Relaxed surfaces of SrPtO3 (Pnma)

Miller indices refer to the conventional cell with roughly a = 5.7 Å, b = 8.0 Å, c = 5.6 Å. A slab's termination, or an adsorbate's site, needn't be the most stable one. Unless it was free, the lattice is the bulk crystal's, which may come from another functional.

A (001) slab (24 O, 8 Pt and 8 Sr atoms), relaxed in r2SCAN:
40
Lattice="5.6364 0 0 0 7.9262 0 0 0 26.0646" pbc="T T F"
O 4.117 0.06 7.663
O 4.117 3.903 7.663
O 2.203 5.945 8.033
Pt 2.504 4.008 8.564
Pt 2.504 7.881 8.564
Sr 5.28 1.982 8.72
Sr 5.269 5.945 8.714
O 2.66 1.982 9.056
O 1.252 4.373 9.999
O 1.252 7.517 9.999
O 4.305 4.176 10.522
O 4.305 7.713 10.522
O 0.171 1.982 11.106
Sr 3.233 1.982 11.516
Sr 2.852 5.945 11.507
Pt 0.237 3.97 11.666
Pt 0.237 7.919 11.666
O 0.395 5.945 12.179
O 1.941 0.368 12.796
O 1.941 3.595 12.796
O 4.759 0.368 13.268
O 4.759 3.595 13.268
O 3.213 5.945 13.886
Pt 3.055 3.97 14.399
Pt 3.055 7.919 14.399
Sr 0.414 1.982 14.549
Sr 0.034 5.945 14.558
O 2.989 1.982 14.959
O 1.486 4.176 15.542
O 1.486 7.713 15.542
O 4.07 4.373 16.066
O 4.07 7.517 16.066
O 5.478 1.982 17.009
Sr 2.461 1.982 17.345
Sr 2.451 5.945 17.351
Pt 5.322 4.008 17.501
Pt 5.322 7.881 17.501
O 5.021 5.945 18.032
O 1.299 0.06 18.402
O 1.299 3.903 18.402

A (100) slab (24 O, 8 Pt and 8 Sr atoms), relaxed in r2SCAN:
40
Lattice="5.6009 0 0 0 7.9262 0 0 0 26.149" pbc="T T F"
O 4.116 4.069 7.695
O 4.116 7.82 7.695
O 2.059 5.945 8.334
Sr 5.293 1.982 8.558
Pt 2.495 4.027 8.594
Pt 2.495 7.862 8.594
O 2.888 1.982 8.758
Sr 5.223 5.945 8.953
O 1.138 0.362 9.912
O 1.138 3.601 9.912
O 4.244 4.183 10.583
O 4.244 7.706 10.583
Sr 2.954 1.982 11.244
O 0.716 5.945 11.341
Pt 0.247 3.989 11.678
Pt 0.247 7.9 11.678
O 5.342 1.982 11.804
Sr 3.12 5.945 11.935
O 2.01 0.357 12.796
O 2.01 3.606 12.796
O 4.81 4.32 13.353
O 4.81 7.569 13.353
Sr 0.32 1.982 14.214
O 2.541 5.945 14.345
Pt 3.047 0.026 14.471
Pt 3.047 3.937 14.471
O 3.516 1.982 14.808
Sr 0.154 5.945 14.905
O 1.444 0.22 15.566
O 1.444 3.743 15.566
O 3.938 4.325 16.237
O 3.938 7.564 16.237
Sr 2.423 1.982 17.196
O 0.087 5.945 17.391
Pt 5.296 0.064 17.555
Pt 5.296 3.899 17.555
Sr 2.492 5.945 17.591
O 4.859 1.982 17.815
O 1.316 0.106 18.454
O 1.316 3.857 18.454

A (011) slab (72 O, 24 Pt and 24 Sr atoms), relaxed in r2SCAN with the first 44 atoms held:
120
Lattice="9.7054 0 0 0 11.2727 0 0 0 29.1224" pbc="T T F"
O 3.52 0.073 12.274
O 8.373 2.745 12.274
O 3.52 5.709 12.274
O 8.373 8.381 12.274
O 1.25 3.965 12.643
O 6.102 4.489 12.643
O 1.25 9.602 12.643
O 6.102 10.125 12.643
Sr 8.062 0.278 12.714
Sr 3.21 2.54 12.714
Sr 8.062 5.914 12.714
Sr 3.21 8.176 12.714
O 0.939 1.147 13.082
O 5.792 1.671 13.082
O 0.939 6.784 13.082
O 5.792 7.307 13.082
Pt 4.861 0 13.81
Pt 0.009 2.818 13.81
Pt 4.861 5.636 13.81
Pt 0.009 8.455 13.81
O 3.931 3.965 14.538
O 8.783 4.489 14.538
O 3.931 9.602 14.538
O 8.783 10.125 14.538
Sr 6.513 3.096 14.906
Sr 1.661 5.358 14.906
Sr 6.513 8.733 14.906
Sr 1.661 10.995 14.906
O 3.621 1.147 14.977
O 8.473 1.671 14.977
O 3.621 6.784 14.977
O 8.473 7.307 14.977
O 1.35 2.891 15.346
O 6.202 5.563 15.346
O 1.35 8.528 15.346
O 6.202 11.2 15.346
Pt 8.098 0 16.097
Pt 3.245 2.818 16.097
Pt 8.098 5.636 16.097
Pt 3.245 8.455 16.097
O 0.288 0.073 16.848
O 5.141 2.745 16.848
O 0.288 5.709 16.848
O 5.141 8.381 16.848
O 3.203 1.484 7.925
O 8.055 6.971 7.925
Sr 6.403 8.845 7.862
Sr 1.55 10.882 7.862
O 6.59 0.105 8.034
O 1.738 8.349 8.034
Sr 6.755 2.584 8.053
Sr 1.903 5.871 8.053
O 4.529 3.835 8.23
O 9.382 4.619 8.23
O 4.124 9.763 8.181
O 8.977 9.964 8.181
O 9.032 1.449 8.359
O 4.179 7.005 8.359
Pt 8.101 0.018 9.254
Pt 3.442 2.647 9.29
Pt 8.295 5.808 9.29
Pt 3.248 8.436 9.254
O 7.206 4.037 10.005
O 2.353 4.417 10.005
O 7.058 9.63 10.028
O 2.205 10.097 10.028
Sr 0.06 2.966 10.187
Sr 4.913 5.489 10.187
Sr 0.007 8.653 10.179
Sr 4.86 11.075 10.179
O 6.846 1.31 10.323
O 1.994 7.144 10.323
O 2.089 1.635 10.484
O 6.942 6.82 10.484
O 4.609 8.573 10.781
O 9.462 11.154 10.781
O 4.602 3.072 10.857
O 9.455 5.383 10.857
Pt 1.606 0.001 11.534
Pt 6.482 2.861 11.525
Pt 1.629 5.593 11.525
Pt 6.459 8.454 11.534
Sr 4.705 0.262 17.103
O 7.79 3.891 17.113
O 2.938 4.563 17.113
Sr 9.558 8.193 17.103
O 7.578 9.621 17.111
O 2.725 10.106 17.111
Sr 0.02 2.468 17.198
Sr 4.872 5.987 17.198
O 2.548 1.715 17.627
O 7.4 6.739 17.627
O 7.337 1.039 17.702
O 2.484 7.415 17.702
Pt 6.613 2.811 18.387
Pt 1.761 5.644 18.387
Pt 6.248 8.95 18.483
Pt 1.395 10.778 18.483
O 0.662 9.042 19.223
O 5.515 10.685 19.223
Sr 3.644 3.408 19.352
Sr 8.496 5.046 19.352
O 1.047 4.029 19.465
O 5.9 4.425 19.465
O 8.32 2.678 19.656
O 3.467 5.777 19.656
O 0.238 0.361 19.819
O 5.09 8.093 19.819
O 5.495 1.862 19.906
O 0.642 6.593 19.906
O 7.52 9.351 19.935
O 2.667 10.376 19.935
Pt 3.98 0.464 19.982
Pt 0.831 2.148 20.002
Pt 5.684 6.307 20.002
Pt 8.832 7.991 19.982
Sr 7.497 0.452 20.219
Sr 2.644 8.002 20.219
O 2.589 1.687 20.734
O 7.441 6.767 20.734

A (010) slab (24 O, 8 Pt and 8 Sr atoms), relaxed in r2SCAN with the first 14 atoms held:
40
Lattice="5.6009 0 0 0 5.6364 0 0 0 29.6109" pbc="T T F"
O 3.932 1.671 13.305
O 4.469 4.489 13.305
Pt 2.8 0 13.645
Pt 0 2.818 13.645
O 1.132 1.147 13.985
O 1.669 3.965 13.985
O 3.281 0.073 15.626
Sr 2.742 2.54 15.626
O 5.12 2.891 15.626
Sr 0.058 5.358 15.626
O 1.132 1.147 17.268
O 1.669 3.965 17.268
Pt 2.8 0 17.608
Pt 0 2.818 17.608
O 3.051 0.024 7.63
O 5.35 2.842 7.63
Sr 2.848 2.566 7.794
Sr 5.553 5.385 7.794
O 1.146 1.161 9.287
O 1.655 3.98 9.287
Pt 2.801 0.002 9.639
Pt 5.6 2.82 9.639
O 3.897 1.711 9.918
O 4.504 4.529 9.918
Sr 5.553 0.275 11.676
O 0.468 2.736 11.661
Sr 2.848 3.093 11.676
O 2.333 5.555 11.661
O 3.889 1.716 17.969
O 4.512 4.534 17.969
O 0.318 2.739 19.503
O 2.482 5.557 19.503
Sr 5.587 0.22 19.914
Sr 2.815 3.038 19.914
O 4.207 1.624 21.82
O 4.194 4.442 21.82
O 1.411 1.641 21.933
O 1.39 4.459 21.933
Pt 2.797 0.23 22.072
Pt 0.003 3.048 22.072
